Relaxed crystal structures

Ca2MgWO6 (P21/c), relaxed in r2SCAN:
{"group": "P2_1/c", "cell": {"a": 5.402, "b": 5.556, "c": 9.396, "beta": 124.95}, "sites": [["Ca", "4e", 0.2362, 0.0509, 0.7478], ["Mg", "2a", 0, 0, 0], ["W", "2d", 0.5, 0, 0.5], ["O", "4e", 0.17, 0.1953, 0.4563], ["O", "4e", 0.2589, 0.7162, 0.4509], ["O", "4e", 0.3483, 0.0276, 0.2595]]}

Sr2MgWO6 (P21/c), relaxed in r2SCAN:
{"group": "P2_1/c", "cell": {"a": 5.612, "b": 5.587, "c": 9.688, "beta": 125.45}, "sites": [["Sr", "4e", 0.2476, 0.0082, 0.7498], ["Mg", "2a", 0, 0, 0], ["W", "2d", 0.5, 0, 0.5], ["O", "4e", 0.2232, 0.2291, 0.4758], ["O", "4e", 0.2479, 0.7459, 0.4756], ["O", "4e", 0.3064, 0.003, 0.2593]]}

NaYMgWO6 (Pc), relaxed in r2SCAN:
{"group": "Pc", "cell": {"a": 5.333, "b": 5.581, "c": 9.294, "beta": 124.76}, "sites": [["Y", "2a", 0.232, 0.8244, 0.748], ["Na", "2a", 0.7587, 0.7126, 0.25], ["Mg", "2a", -0.0018, 0.7393, 0.0016], ["W", "2a", 0.502, 0.7352, 0.5021], ["O", "2a", 0.183, 0.9473, 0.4639], ["O", "2a", 0.857, 0.5645, 0.5592], ["O", "2a", 0.274, 0.4478, 0.4466], ["O", "2a", 0.7534, 0.021, 0.5517], ["O", "2a", 0.3433, 0.7785, 0.262], ["O", "2a", 0.6316, 0.7166, 0.7435]]}

Mg2CdWO6 (P21), relaxed in r2SCAN:
{"group": "P2_1", "cell": {"a": 5.222, "b": 5.405, "c": 9.272, "beta": 124.21}, "sites": [["Mg", "2a", 0.2395, 0.053, 0.4903], ["Cd", "2a", 0.7649, 0.9519, 0.0007], ["Mg", "2a", -0.0033, 0.0025, 0.7449], ["W", "2a", 0.5098, 0.0013, 0.2603], ["O", "2a", 0.1528, 0.1797, 0.213], ["O", "2a", 0.8669, 0.8205, 0.3153], ["O", "2a", 0.2707, 0.7001, 0.1964], ["O", "2a", 0.7475, 0.2992, 0.3289], ["O", "2a", 0.3614, 0.043, 0.0151], ["O", "2a", 0.6151, 0.936, 0.4915]]}

Ba2MgWO6 (Fm-3m), relaxed in PBEsol:
{"group": "Fm-3m", "cell": {"a": 8.069}, "sites": [["Ba", "8c", 0.25, 0.25, 0.25], ["Mg", "4a", 0, 0, 0], ["W", "4b", 0.5, 0.5, 0.5], ["O", "24e", 0.261, 0, 0]]}
